Relaxed point defects in TiSiAs4K4 (I222)

Each is one defect in a periodic cell, named by the atoms that it adds and removes. Nearby atoms may have rearranged, and its site needn't be the most stable one. Unless it was free, the lattice is the bulk crystal's, which may come from another functional.

One Ti vacancy (As20K20Si5Ti4, charge -4), relaxed in r2SCAN+rVV10:
49
Lattice="-3.5861 6.6311 9.2388 3.5861 6.6311 -9.2388 -10.7582 6.6311 -3.0796" pbc="T T T"
K -5.211 11.613 -11.081
Si -7.196 13.219 -9.066
K 1.602 8.218 -8.05
K -2.537 11.304 -7.869
As -2.177 8.039 -7.564
As -5.74 11.978 -7.568
As -8.654 14.332 -7.519
Si -3.585 6.715 -6.163
Ti -7.164 13.167 -6.002
As -4.992 8.041 -4.763
As -1.425 11.979 -4.764
As -2.376 5.301 -4.676
K -1.02 8.713 -4.592
K -4.633 11.306 -4.462
K -9.587 15.168 -4.526
As -5.919 14.684 -4.447
K 1.091 4.341 -4.335
K -8.773 8.219 -4.278
As -8.285 11.724 -4.295
Ti -3.688 6.717 -3.155
Si -7.084 13.285 -2.938
K -1.029 4.798 -1.642
As -5.133 5.468 -1.623
As -2.321 8.032 -1.573
K -6.256 8.787 -1.546
As -5.626 12.099 -1.465
As -8.433 14.666 -1.515
K -4.5 15.415 -1.543
K -9.73 11.433 -1.448
K -1.959 11.618 -1.247
As -9.577 8.222 -1.04
Si -3.672 6.655 -0.15
Ti -7.071 13.347 0.068
As -2.471 5.094 1.206
K -11.85 10.974 1.243
As -4.835 8.055 1.357
K -1.168 8.54 1.437
K -9.737 15.342 1.508
K -4.536 11.388 1.649
As -8.382 11.932 1.589
K -8.211 8.56 1.749
As -1.265 11.667 2.01
Ti -3.591 6.539 2.91
As -13.075 11.667 4.138
As -2.106 7.702 4.43
K -6.129 8.557 4.401
K -9.803 11.385 4.498
Si -3.56 6.588 5.979
As -4.767 8.222 7.191

One Si vacancy (As20K20Si4Ti5, charge -4), relaxed in r2SCAN+rVV10:
49
Lattice="-3.5861 6.6311 9.2388 3.5861 6.6311 -9.2388 -10.7582 6.6311 -3.0796" pbc="T T T"
K -5.184 11.587 -10.47
K -2.606 11.174 -7.733
As -2.131 7.863 -7.499
K 1.537 8.348 -7.399
As -5.851 11.77 -7.291
As -8.487 14.815 -7.319
Si -3.516 6.555 -6.081
Ti -7.167 13.331 -5.956
K 1.592 4.957 -4.934
K -8.318 8.84 -4.893
As -4.868 7.899 -4.656
As -1.29 11.894 -4.713
As -2.189 5.217 -4.635
K -0.971 8.532 -4.508
K -4.685 11.288 -4.413
K -9.614 15.471 -4.354
As -8.595 12.105 -4.312
As -5.788 14.638 -4.283
Ti -3.583 6.528 -3.083
Si -7.167 13.331 -2.899
As -9.44 8.184 -1.926
K -2.491 11.294 -1.757
K -6.2 8.53 -1.656
K -0.979 4.619 -1.582
As -4.978 5.217 -1.533
As -2.302 7.903 -1.508
As -5.883 11.891 -1.454
K -9.629 11.342 -1.43
As -8.398 14.705 -1.359
K -4.563 15.185 -1.329
Si -3.655 6.556 -0.085
Ti -7.121 13.235 0.15
As -1.322 11.771 1.122
K -8.71 8.35 1.236
As -5.039 7.866 1.332
As -2.346 5.186 1.361
K -1.124 8.555 1.444
K -11.881 11.345 1.425
K -4.564 11.173 1.566
K -9.636 15.183 1.63
As -8.407 11.813 1.713
Ti -3.638 6.605 2.922
As -12.922 12.106 4.307
As -2.359 8.074 4.43
K -6.198 8.557 4.402
K -9.779 11.245 4.652
Si -3.591 6.701 5.972
As -4.968 8.011 7.353
Ti -3.594 6.705 9.029

One Si vacancy (As20K20Si4Ti5, charge -3, atomic moments summing to 0.4 μB), relaxed in r2SCAN+rVV10:
49
Lattice="-3.5861 6.6311 9.2388 3.5861 6.6311 -9.2388 -10.7582 6.6311 -3.0796" pbc="T T T"
K -5.072 11.564 -10.511
K -2.596 11.164 -7.729
As -2.108 7.86 -7.517
K 1.459 8.369 -7.463
As -5.93 11.762 -7.359
As -8.43 14.798 -7.392
Si -3.509 6.572 -6.094
Ti -7.176 13.311 -5.968
K 1.482 4.93 -4.891
K -8.312 8.831 -4.866
As -4.86 7.927 -4.676
As -1.283 11.88 -4.676
As -2.188 5.243 -4.633
K -0.966 8.535 -4.512
K -4.668 11.297 -4.462
K -9.623 15.462 -4.383
As -8.616 12.107 -4.335
As -5.774 14.608 -4.335
Ti -3.589 6.556 -3.084
Si -7.161 13.325 -2.924
As -9.498 8.166 -1.852
K -6.206 8.532 -1.654
K -2.506 11.297 -1.708
K -1.018 4.609 -1.567
As -4.981 5.239 -1.533
As -2.314 7.927 -1.492
As -5.889 11.878 -1.489
K -9.641 11.36 -1.427
As -8.371 14.717 -1.392
K -4.602 15.211 -1.364
Si -3.663 6.57 -0.073
Ti -7.104 13.242 0.13
As -1.243 11.758 1.194
As -5.063 7.861 1.35
K -8.629 8.371 1.299
As -2.358 5.2 1.378
K -11.874 11.362 1.421
K -1.091 8.524 1.466
K -4.572 11.164 1.564
K -9.668 15.157 1.603
As -8.397 11.831 1.694
Ti -3.656 6.609 2.941
As -12.898 12.108 4.33
K -6.153 8.583 4.442
As -2.387 8.085 4.462
K -9.737 11.24 4.634
Si -3.595 6.694 5.998
As -4.981 7.976 7.409
Ti -3.583 6.678 9.044

One interstitial As atom (As21K20Si5Ti5, charge +1), relaxed in r2SCAN+rVV10:
51
Lattice="-3.5861 6.6311 9.2388 3.5861 6.6311 -9.2388 -10.7582 6.6311 -3.0796" pbc="T T T"
K -4.646 11.316 -10.899
Si -7.122 13.221 -9.289
As -5.811 11.783 -7.9
K 1.084 8.671 -7.695
K -2.429 11.353 -7.704
As -8.65 14.347 -7.719
As -2.285 8.056 -7.622
As -6.99 15.629 -6.421
Ti -7.111 12.986 -6.252
Si -3.55 6.658 -6.158
As -2.246 5.321 -4.681
As -4.884 7.974 -4.691
K 1.006 4.548 -4.615
K -8.267 8.512 -4.588
K -1.178 8.692 -4.599
K -4.646 11.219 -4.613
As -1.363 12.004 -4.575
As -5.887 14.432 -4.554
K -9.724 15.176 -4.572
As -8.383 11.788 -4.518
Ti -3.558 6.648 -3.076
Si -7.268 13.241 -2.99
K -5.975 8.681 -1.597
As -5.793 12.034 -1.615
As -8.529 14.625 -1.574
K -1.055 4.723 -1.526
As -4.882 5.344 -1.455
As -9.481 8.015 -1.464
As -2.245 8.007 -1.49
K -9.677 11.309 -1.473
K -2.474 11.33 -1.538
K -4.701 15.301 -1.53
Ti -0.079 0.062 -0.003
Si -3.532 6.67 -0.007
Ti -7.145 13.315 0.027
K -7.9 8.434 1.328
As -4.724 8.116 1.447
As -2.257 5.325 1.48
K -4.689 11.406 1.539
K -11.892 11.495 1.524
K -1.127 8.685 1.554
As -8.367 11.885 1.608
As -1.41 12.016 1.641
K -9.672 15.156 1.555
Ti -3.571 6.684 3.076
K -6.075 8.658 4.585
K -9.653 11.437 4.636
As -13.166 11.92 4.575
As -2.277 7.986 4.726
Si -3.647 6.678 6.169
As -4.937 8.053 7.629

One interstitial As atom (As21K20Si5Ti5, charge +3), relaxed in r2SCAN+rVV10:
51
Lattice="-3.5861 6.6311 9.2388 3.5861 6.6311 -9.2388 -10.7582 6.6311 -3.0796" pbc="T T T"
K -4.597 11.405 -10.746
Si -7.136 13.239 -9.239
K 1.093 8.504 -7.769
As -5.708 12.087 -7.751
As -8.62 14.394 -7.812
As -2.41 7.961 -7.606
K -2.414 11.342 -7.606
Ti -7.174 13.258 -6.16
As -5.202 7.904 -4.779
K 1.099 4.572 -4.688
As -2.461 5.246 -4.698
K -9.695 15.306 -4.668
K -1.115 8.483 -4.631
K -4.692 11.213 -4.554
As -8.639 12.087 -4.568
As -1.125 11.88 -4.539
As -5.737 14.405 -4.508
K -8.429 8.986 -4.404
Ti -3.764 6.599 -3.079
Ti -10.597 6.676 -3.074
Si -7.213 13.241 -3.079
As -8.417 14.727 -1.659
K -1.166 4.713 -1.632
As -2.414 8.03 -1.597
K -9.747 11.407 -1.566
K -2.562 11.391 -1.551
As -6.055 11.849 -1.507
K -4.686 15.138 -1.471
As -4.885 5.26 -1.388
As -9.519 8.097 -1.417
K -6.138 8.549 -1.422
Si -3.584 6.705 0.001
Ti -7.336 13.306 -0.004
K -12.013 10.889 1.331
K -9.491 15.616 1.332
As -2.289 5.254 1.389
K -1.031 8.551 1.426
K -4.611 11.398 1.547
As -1.121 11.849 1.503
As -4.749 8.034 1.6
K -8.235 8.676 1.592
As -8.795 12 1.689
Ti -3.405 6.597 3.081
Si -7.28 13.25 3.08
As -10.763 13.264 3.08
As -12.722 12.002 4.472
K -6.066 8.483 4.628
As -1.957 7.897 4.782
K -9.5 10.899 4.83
Si -3.479 6.62 6.162
As -4.761 7.964 7.605

One interstitial As atom (As21K20Si5Ti5, charge -1), relaxed in r2SCAN+rVV10:
51
Lattice="-3.5861 6.6311 9.2388 3.5861 6.6311 -9.2388 -10.7582 6.6311 -3.0796" pbc="T T T"
K -4.794 11.107 -10.679
Si -7.465 13.213 -9
K 0.907 8.387 -7.763
K -2.553 11.39 -7.744
As -5.971 11.946 -7.654
As -2.35 8.073 -7.598
As -8.965 14.301 -7.519
Ti -7.308 13.262 -6.051
K -8.169 8.726 -4.97
As -2.25 5.273 -4.679
As -4.866 7.973 -4.705
K 1.058 4.421 -4.621
K -1.27 8.7 -4.578
K -4.726 11.363 -4.616
As -1.41 11.989 -4.595
As -5.992 14.763 -4.557
K -9.697 15.22 -4.493
As -8.399 11.875 -4.38
Ti -3.578 6.61 -3.094
Ti -10.544 6.749 -3.085
Si -7.113 13.331 -3.021
As -8.46 7.589 -2.092
K -5.68 8.887 -1.57
As -5.642 12.135 -1.572
K -4.572 15.331 -1.587
K -1.002 4.782 -1.541
As -4.934 5.321 -1.514
As -2.279 7.973 -1.481
K -9.639 11.411 -1.498
K -2.318 11.397 -1.488
As -8.516 14.538 -1.531
As -10.355 8.471 -0.916
Si -3.603 6.608 -0.03
Ti -7.114 13.269 0.042
As -2.379 5.147 1.394
K -8.168 8.427 1.417
K -11.855 10.99 1.44
As -4.824 8.021 1.463
K -1.151 8.524 1.515
K -9.583 15.181 1.512
K -4.61 11.357 1.564
As -8.356 11.818 1.618
As -1.142 11.838 1.593
Ti -3.591 6.55 3.02
Si -7.144 13.239 3.09
As -13.135 11.83 4.445
As -2.119 7.759 4.545
K -6.129 8.586 4.583
K -9.804 11.475 4.626
Si -3.562 6.634 6.083
As -4.676 8.135 7.539

One interstitial As atom (As21K20Si5Ti5, charge +2, atomic moments summing to 0.6 μB), loosely relaxed in r2SCAN+rVV10:
51
Lattice="-3.5861 6.6311 9.2388 3.5861 6.6311 -9.2388 -10.7582 6.6311 -3.0796" pbc="T T T"
K -4.627 11.409 -10.766
Si -7.161 13.243 -9.243
K 1.051 8.467 -7.763
As -5.727 12.08 -7.766
As -8.688 14.328 -7.804
K -5.841 8.924 -7.736
K -2.434 11.305 -7.658
As -2.337 7.949 -7.618
Ti -7.192 13.255 -6.166
Si -3.654 6.639 -6.13
K 1.082 4.547 -4.68
As -2.407 5.203 -4.714
As -4.9 8.024 -4.649
K -1.167 8.506 -4.617
K -4.671 11.33 -4.568
As -8.588 12.039 -4.554
K -9.66 15.294 -4.64
As -1.192 11.858 -4.538
As -5.833 14.536 -4.543
K -8.256 8.909 -4.371
Ti -3.625 6.616 -3.065
Ti -10.652 6.707 -3.081
Si -7.204 13.273 -3.076
K -1.13 4.682 -1.608
As -8.418 14.727 -1.627
As -2.281 7.986 -1.496
K -6.078 8.554 -1.452
K -2.557 11.33 -1.535
K -9.726 11.445 -1.548
As -6.003 11.874 -1.548
K -4.714 15.21 -1.516
As -4.903 5.309 -1.409
As -9.56 8.126 -1.418
Si -3.556 6.664 0.001
Ti -7.275 13.305 0.005
K -12.036 10.784 1.272
As -2.307 5.2 1.414
K -1.02 8.527 1.503
K -4.626 11.383 1.54
As -1.131 11.842 1.499
As -4.755 8.012 1.584
K -8.241 8.705 1.574
As -8.743 12.055 1.664
As -11.034 13.201 2.92
Ti -3.473 6.541 3.061
As -12.814 12.011 4.481
K -6.127 8.482 4.604
As -2.039 7.865 4.745
K -9.505 11.095 4.769
Si -3.572 6.614 6.162
As -4.833 7.976 7.591

One interstitial K atom (As20K21Si5Ti5, charge +1), relaxed in r2SCAN+rVV10:
51
Lattice="-3.5861 6.6311 9.2388 3.5861 6.6311 -9.2388 -10.7582 6.6311 -3.0796" pbc="T T T"
K -4.64 11.392 -10.825
Si -7.181 13.257 -9.243
As -5.793 12.013 -7.777
As -8.565 14.5 -7.77
K 1.086 8.538 -7.731
K -2.429 11.31 -7.695
As -2.275 7.963 -7.641
Si -3.576 6.628 -6.161
Ti -7.17 13.26 -6.161
As -2.307 5.274 -4.673
As -4.832 8.052 -4.691
K 1.065 4.7 -4.629
K -1.151 8.568 -4.616
K -4.644 11.329 -4.612
As -1.273 11.907 -4.569
As -5.775 14.502 -4.554
K -9.687 15.194 -4.61
K -8.577 8.882 -4.464
As -8.55 12.013 -4.546
Ti -3.587 6.649 -3.065
Si -7.159 13.257 -3.082
As -5.898 11.865 -1.616
As -8.405 14.658 -1.621
K -1.156 4.679 -1.548
As -4.868 5.278 -1.46
As -9.52 8.027 -1.464
As -2.286 7.994 -1.469
K -6.1 8.556 -1.546
K -2.497 11.309 -1.545
K -9.697 11.391 -1.495
K -4.667 15.169 -1.515
Si -3.583 6.649 -0.002
Ti -7.155 13.244 -0.02
Ti -0.01 13.245 0.013
K -12.171 10.997 1.382
K -9.344 15.516 1.379
As -2.295 5.281 1.458
As -4.884 7.99 1.466
K -8.241 8.563 1.525
K -1.065 8.558 1.546
K -4.67 11.302 1.541
As -8.409 11.843 1.599
As -1.269 11.867 1.608
Ti -3.58 6.649 3.061
K -10.754 13.255 3.069
K -6.019 8.568 4.608
As -13.094 11.848 4.552
As -2.339 8.057 4.685
K -9.344 10.999 4.769
Si -3.589 6.629 6.156
As -4.89 7.967 7.635

One interstitial Ti atom (As20K20Si5Ti6, charge +4), relaxed in r2SCAN+rVV10:
51
Lattice="-3.5861 6.6311 9.2388 3.5861 6.6311 -9.2388 -10.7582 6.6311 -3.0796" pbc="T T T"
K -4.552 11.43 -10.697
Si -7.125 13.229 -9.23
K -5.834 9.11 -7.994
K 1.127 8.486 -7.807
As -8.67 14.313 -7.822
As -5.647 12.161 -7.735
As -2.596 7.97 -7.57
K -2.37 11.378 -7.547
Ti -7.173 13.263 -6.158
K 1.141 4.479 -4.704
As -2.649 5.221 -4.721
As -5.477 7.807 -4.729
K -1.13 8.393 -4.66
K -9.682 15.393 -4.703
As -8.7 12.159 -4.582
K -4.727 11.115 -4.54
As -0.937 11.854 -4.517
As -5.677 14.314 -4.494
K -8.511 9.106 -4.326
Ti -10.514 6.646 -3.061
Ti -3.845 6.635 -3.07
Si -7.222 13.229 -3.088
K -1.213 4.748 -1.687
As -8.384 14.746 -1.679
As -2.453 8.06 -1.627
K -9.794 11.432 -1.615
K -2.546 11.447 -1.577
As -6.087 11.842 -1.485
As -4.881 5.277 -1.355
As -9.548 8.119 -1.395
K -4.716 15.121 -1.43
K -6.185 8.554 -1.345
Si -3.587 6.74 0.001
Ti -7.414 13.274 -0.015
K -12.065 10.757 1.214
K -0.987 8.554 1.343
As -2.296 5.274 1.356
As -1.086 11.843 1.484
As -4.721 8.061 1.627
K -8.248 8.763 1.629
K -4.625 11.44 1.577
As -12.451 14.437 1.649
As -9.062 12.073 1.668
Ti -3.327 6.636 3.071
Si -7.491 13.239 3.087
Ti -10.756 13.269 3.08
As -12.453 12.076 4.494
K -6.043 8.393 4.66
K -9.45 10.757 4.946
Si -3.267 6.608 6.154
As -4.575 7.972 7.571

One interstitial Ti atom (As20K20Si5Ti6, charge +3, atomic moments summing to 0.9 μB), relaxed in r2SCAN+rVV10:
51
Lattice="-3.5861 6.6311 9.2388 3.5861 6.6311 -9.2388 -10.7582 6.6311 -3.0796" pbc="T T T"
K -4.576 11.436 -10.717
Si -7.137 13.244 -9.236
K -5.857 9.069 -7.942
K 1.109 8.497 -7.789
As -8.664 14.338 -7.811
As -5.666 12.149 -7.744
As -2.538 7.983 -7.57
K -2.383 11.373 -7.563
Ti -7.172 13.265 -6.158
K 1.128 4.487 -4.704
As -2.601 5.196 -4.735
As -5.382 7.801 -4.697
K -9.694 15.397 -4.685
K -1.141 8.397 -4.645
As -8.68 12.15 -4.573
K -4.712 11.122 -4.537
As -0.987 11.829 -4.502
As -5.682 14.34 -4.506
K -8.481 9.072 -4.372
Ti -3.807 6.599 -3.078
Ti -10.556 6.674 -3.069
Si -7.209 13.244 -3.082
K -1.203 4.742 -1.674
As -8.386 14.755 -1.674
As -2.438 8.043 -1.61
K -9.777 11.437 -1.599
K -2.537 11.431 -1.563
As -6.064 11.846 -1.501
As -4.885 5.258 -1.365
As -9.543 8.127 -1.401
K -6.156 8.544 -1.379
K -4.695 15.131 -1.449
Si -3.587 6.711 0.001
Ti -7.372 13.298 -0.012
K -12.039 10.803 1.272
As -2.293 5.256 1.368
K -1.015 8.544 1.381
As -1.106 11.85 1.498
As -4.733 8.045 1.61
K -8.237 8.768 1.609
K -4.633 11.427 1.565
As -8.976 12.093 1.619
As -12.544 14.429 1.619
Ti -3.369 6.6 3.081
Si -7.447 13.238 3.081
Ti -10.756 13.268 3.082
As -12.54 12.096 4.541
K -6.036 8.399 4.643
K -9.482 10.804 4.889
Si -3.311 6.608 6.159
As -4.633 7.988 7.568

One interstitial Si atom (As20K20Si6Ti5, charge +4), relaxed in r2SCAN+rVV10:
51
Lattice="-3.5861 6.6311 9.2388 3.5861 6.6311 -9.2388 -10.7582 6.6311 -3.0796" pbc="T T T"
K -4.554 11.418 -10.703
Si -7.095 13.226 -9.243
K -5.883 9.088 -7.939
K 1.138 8.478 -7.809
As -8.641 14.321 -7.843
As -5.632 12.162 -7.73
As -2.547 7.963 -7.596
K -2.371 11.379 -7.537
Ti -7.171 13.265 -6.158
As -5.486 7.8 -4.822
K 1.156 4.478 -4.726
As -2.614 5.216 -4.708
K -1.106 8.387 -4.659
K -9.686 15.406 -4.709
As -8.711 12.161 -4.587
K -4.744 11.113 -4.515
As -0.972 11.847 -4.529
As -5.704 14.324 -4.472
K -8.462 9.087 -4.377
Ti -3.899 6.597 -3.094
Ti -10.458 6.68 -3.087
Si -7.25 13.227 -3.074
K -1.212 4.75 -1.699
As -2.514 8.066 -1.669
As -8.407 14.771 -1.678
K -9.792 11.42 -1.607
K -2.576 11.455 -1.564
As -9.526 8.139 -1.402
As -6.164 11.831 -1.447
K -4.728 15.111 -1.424
As -4.882 5.25 -1.345
K -6.167 8.55 -1.339
Si -3.587 6.742 0.001
Ti -7.474 13.312 0.007
As -2.293 5.249 1.346
K -1.003 8.549 1.336
K -12.026 10.787 1.279
As -1.008 11.831 1.447
K -8.243 8.78 1.634
K -4.6 11.446 1.565
As -4.66 8.066 1.669
As -9.084 12.096 1.742
As -12.445 14.43 1.745
Ti -3.274 6.598 3.096
Si -7.411 13.239 3.078
Si -10.757 13.263 3.08
As -12.431 12.099 4.418
K -6.067 8.387 4.656
K -9.488 10.79 4.881
Si -3.349 6.607 6.162
As -4.625 7.965 7.597

One interstitial Si atom (As20K20Si6Ti5, charge +3, atomic moments summing to 0.6 μB), relaxed in r2SCAN+rVV10:
51
Lattice="-3.5861 6.6311 9.2388 3.5861 6.6311 -9.2388 -10.7582 6.6311 -3.0796" pbc="T T T"
K -4.582 11.41 -10.724
Si -7.11 13.241 -9.242
K -5.893 9.039 -7.921
K 1.137 8.497 -7.794
As -8.633 14.356 -7.826
As -5.661 12.137 -7.736
As -2.504 7.962 -7.593
K -2.38 11.374 -7.557
Ti -7.17 13.265 -6.158
As -5.399 7.816 -4.776
K 1.142 4.505 -4.715
As -2.567 5.211 -4.719
K -9.695 15.39 -4.689
K -1.114 8.402 -4.649
As -8.681 12.135 -4.581
K -4.728 11.135 -4.521
As -1.018 11.84 -4.518
As -5.709 14.357 -4.49
K -8.454 9.038 -4.399
Ti -3.84 6.603 -3.098
Ti -10.512 6.675 -3.09
Si -7.233 13.241 -3.074
K -1.204 4.743 -1.679
As -8.422 14.747 -1.669
As -2.468 8.051 -1.634
K -9.776 11.415 -1.595
K -2.564 11.435 -1.558
As -6.117 11.839 -1.476
As -4.897 5.259 -1.364
As -9.51 8.119 -1.408
K -6.147 8.545 -1.377
K -4.722 15.132 -1.443
Si -3.586 6.717 -0.001
Ti -7.426 13.296 0.013
K -12.022 10.838 1.305
As -2.28 5.256 1.365
K -1.026 8.547 1.377
As -1.056 11.841 1.478
As -4.701 8.051 1.633
K -8.235 8.763 1.613
K -4.609 11.431 1.559
As -9.009 12.087 1.705
As -12.53 14.445 1.698
Ti -3.333 6.6 3.099
Si -7.386 13.239 3.08
Si -10.758 13.271 3.081
As -12.508 12.092 4.46
K -6.057 8.404 4.641
K -9.488 10.838 4.86
Si -3.372 6.608 6.16
As -4.671 7.966 7.589

As in place of one K atom (As21K19Si5Ti5, charge -2), loosely relaxed in r2SCAN+rVV10:
50
Lattice="-3.5861 6.6311 9.2388 3.5861 6.6311 -9.2388 -10.7582 6.6311 -3.0796" pbc="T T T"
K -4.732 11.367 -10.906
Si -7.216 13.255 -9.357
As -5.894 11.843 -7.958
As -8.44 14.634 -7.846
K 0.966 8.464 -7.738
K -2.58 11.295 -7.736
As -2.52 7.987 -7.642
Ti -7.056 13.252 -6.311
Si -3.495 6.561 -6.037
K -1.121 8.685 -4.668
K -4.736 11.172 -4.696
As -8.267 11.848 -4.719
As -5.662 14.535 -4.742
K -9.68 15.049 -4.711
K 1.163 4.632 -4.603
As -4.892 7.844 -4.569
K -8.322 8.53 -4.635
As -2.024 5.402 -4.54
As -1.538 11.997 -4.531
Si -6.985 13.196 -3.277
Ti -3.512 6.542 -2.986
As -8.098 14.776 -1.934
As -5.837 11.869 -1.66
As -9.541 7.983 -1.606
K -6.125 8.584 -1.568
As -4.943 5.219 -1.471
K -2.535 11.225 -1.546
K -4.715 15.099 -1.507
As -2.253 7.882 -1.351
As -9.63 13.177 -0.954
K -0.609 4.721 -0.771
Ti -0.07 13.214 -0.085
Si -3.683 6.564 0.046
Ti -7.398 12.997 -0.003
K -11.474 11.418 1.177
K -8.274 8.491 1.343
As -4.958 8.016 1.441
K -4.726 11.35 1.537
As -1.396 11.903 1.542
As -2.665 5.084 1.581
K -1.246 8.598 1.612
K -9.61 15.181 1.675
As -8.18 11.581 1.908
Ti -3.761 6.615 3.103
As -13.151 11.816 4.443
K -6.058 8.784 4.597
As -2.317 7.898 4.664
K -9.741 11.212 4.678
Si -3.675 6.611 6.12
As -4.896 8.033 7.603

As in place of one K atom (As21K19Si5Ti5, charge -4), relaxed in r2SCAN+rVV10:
50
Lattice="-3.5861 6.6311 9.2388 3.5861 6.6311 -9.2388 -10.7582 6.6311 -3.0796" pbc="T T T"
K -4.675 11.418 -10.882
Si -7.258 13.131 -9.386
As -5.892 11.835 -7.929
As -8.531 14.533 -7.911
K 1.035 8.473 -7.791
As -2.444 7.957 -7.657
K -2.577 11.283 -7.717
Ti -7.084 13.276 -6.32
Si -3.512 6.704 -5.977
As -5.743 14.637 -4.779
K -1.12 8.664 -4.68
K -4.709 11.345 -4.744
As -8.287 11.91 -4.71
K -9.591 15.162 -4.731
K 1.094 4.605 -4.625
K -8.32 8.59 -4.603
As -4.81 8.073 -4.45
As -1.455 11.996 -4.54
As -2.162 5.402 -4.423
Si -7.051 13.3 -3.216
Ti -3.509 6.706 -2.873
As -8.077 14.94 -1.858
As -5.613 12.085 -1.757
As -9.571 7.83 -1.632
K -2.507 11.177 -1.573
K -6.328 8.897 -1.529
K -4.774 15.271 -1.463
As -5.005 5.416 -1.411
K -11.332 14.439 -1.41
As -2.151 7.93 -1.205
As -9.38 11.464 -1.11
K -0.646 4.664 -0.828
Ti -7.621 12.863 -0.357
Ti -0.093 13.105 -0.082
Si -3.733 6.726 0.105
K -8.542 8.819 1.249
K -11.644 11.314 1.291
As -5.107 8.084 1.496
K -4.866 11.453 1.536
As -1.389 11.711 1.523
As -2.722 5.16 1.571
K -9.435 15.128 1.591
As -8.38 11.919 1.904
Ti -3.783 6.704 3.084
As -13.078 11.846 4.418
As -2.261 7.931 4.637
K -6.113 8.759 4.628
K -9.614 11.334 4.736
Si -3.621 6.644 6.112
As -4.875 8.011 7.599

As in place of one K atom (As21K19Si5Ti5, charge +1, atomic moments summing to 0.5 μB), relaxed in r2SCAN+rVV10:
50
Lattice="-3.5861 6.6311 9.2388 3.5861 6.6311 -9.2388 -10.7582 6.6311 -3.0796" pbc="T T T"
K -4.688 11.249 -10.725
Si -7.209 13.207 -9.226
As -2.427 7.936 -7.744
K 1.264 8.736 -7.72
K -2.519 11.336 -7.677
As -5.98 11.837 -7.689
As -8.498 14.578 -7.747
Ti -7.254 13.258 -6.115
As -2.282 5.286 -4.699
As -4.927 7.942 -4.658
K -1.113 8.523 -4.723
K -9.745 15.209 -4.693
K 1.063 4.659 -4.619
K -4.615 11.26 -4.627
As -1.161 11.853 -4.626
K -8.318 8.585 -4.506
As -5.929 14.617 -4.523
As -8.576 11.872 -4.449
Ti -3.581 6.618 -3.068
Si -7.116 13.192 -3.079
Ti -10.752 19.827 -3.066
As -10.022 12.362 -2.169
As -8.697 14.44 -1.67
K -1.138 4.597 -1.628
K -2.453 11.323 -1.594
As -5.807 11.928 -1.602
As -2.301 8.045 -1.531
K -6.107 8.591 -1.505
K -4.581 15.113 -1.494
As -4.764 5.201 -1.397
As -9.474 7.906 -1.432
Si -3.495 6.67 -0.025
Ti -7.306 13.09 -0.011
As -1.953 5.441 1.414
K -11.699 11.258 1.429
As -4.821 7.933 1.496
K -8.308 8.534 1.522
K -1.182 8.762 1.498
K -4.724 11.296 1.529
As -1.413 11.961 1.614
K -9.698 15.13 1.591
As -8.462 11.793 1.684
Ti -3.441 6.648 3.086
Si -7.218 13.237 3.09
K -6.043 8.546 4.596
As -12.987 11.864 4.564
As -2.252 7.999 4.729
K -9.657 11.301 4.685
Si -3.511 6.563 6.159
As -4.839 7.916 7.598

As in place of one Ti atom (As21K20Si5Ti4, charge +1), relaxed in r2SCAN+rVV10:
50
Lattice="-3.5861 6.6311 9.2388 3.5861 6.6311 -9.2388 -10.7582 6.6311 -3.0796" pbc="T T T"
K -4.758 11.38 -10.784
Si -7.182 13.282 -9.066
K 1.138 8.529 -7.678
K -2.508 11.257 -7.729
As -5.881 11.896 -7.689
As -8.474 14.652 -7.657
As -2.251 7.939 -7.596
Ti -7.154 13.262 -6.076
As -2.3 5.249 -4.678
As -4.945 7.933 -4.721
K 1.067 4.729 -4.572
K -8.337 8.527 -4.648
K -1.126 8.573 -4.597
K -4.688 11.255 -4.591
As -1.314 11.896 -4.633
K -9.699 15.143 -4.561
As -8.439 11.887 -4.498
As -5.83 14.602 -4.507
Ti -3.634 6.613 -3.105
Si -7.141 13.267 -3.034
K -6.097 8.622 -1.594
As -5.819 11.928 -1.579
As -8.431 14.644 -1.58
K -1.092 4.769 -1.547
As -4.961 5.293 -1.5
As -2.351 8.007 -1.505
K -9.685 11.408 -1.532
K -2.431 11.38 -1.537
K -4.678 15.251 -1.486
As -9.67 8.061 -1.439
As -0.01 0.021 0.002
Si -3.638 6.632 -0.047
Ti -7.147 13.255 0.022
As -2.336 5.257 1.417
As -4.943 7.973 1.427
K -1.089 8.515 1.478
K -4.675 11.271 1.546
K -11.843 11.36 1.497
K -9.658 15.201 1.519
K -8.254 8.561 1.558
As -8.474 11.88 1.594
As -1.106 11.873 1.643
Ti -3.622 6.63 2.997
Si -7.183 13.225 3.079
As -13.26 11.873 4.518
As -2.304 8.02 4.578
K -6.111 8.56 4.603
K -9.697 11.267 4.606
Si -3.598 6.647 5.986
As -4.696 8.055 7.599

K in place of one As atom (As19K21Si5Ti5, charge +2), relaxed in r2SCAN+rVV10:
50
Lattice="-3.5861 6.6311 9.2388 3.5861 6.6311 -9.2388 -10.7582 6.6311 -3.0796" pbc="T T T"
K -4.55 11.253 -10.757
Si -7.033 13.284 -9.383
As -5.785 11.915 -7.871
As -8.176 14.776 -7.925
As -2.341 7.811 -7.678
K 0.887 8.399 -7.662
K -2.431 11.151 -7.66
Ti -7.114 13.235 -6.269
K -9.457 15.409 -4.786
As -2.304 5.134 -4.732
As -4.823 7.879 -4.671
K -8.117 8.627 -4.707
K -4.642 11.222 -4.66
As -8.53 11.909 -4.683
K 1.077 4.762 -4.622
K -1.085 8.463 -4.631
As -5.783 14.432 -4.571
As -1.198 11.804 -4.352
Ti -3.52 6.5 -3.079
Si -7.186 13.141 -3.146
Ti -10.778 19.763 -2.925
K -10.623 12.995 -2.625
K -1.272 4.375 -1.686
As -6.062 11.637 -1.677
As -8.265 14.684 -1.659
As -4.807 5.136 -1.455
K -5.841 8.394 -1.536
K -2.589 11.183 -1.501
K -4.731 15.041 -1.529
As -2.177 7.802 -1.407
K -9.622 10.1 -1.157
Ti -7.24 13.102 -0.056
Si -3.525 6.453 0.056
As -4.834 7.826 1.516
K -4.796 11.173 1.512
K -9.594 15.183 1.497
As -2.403 5.006 1.601
As -8.548 11.801 1.585
As -1.428 11.913 1.618
K -8.084 8.472 1.744
K -1.446 8.803 1.703
K -11.825 11.408 1.656
Si -7.198 13.13 3.055
Ti -3.586 6.502 3.188
K -6.008 8.446 4.726
K -9.552 11.138 4.655
As -12.866 12.03 4.738
As -2.337 7.994 4.755
Si -3.51 6.616 6.297
As -4.872 7.858 7.824
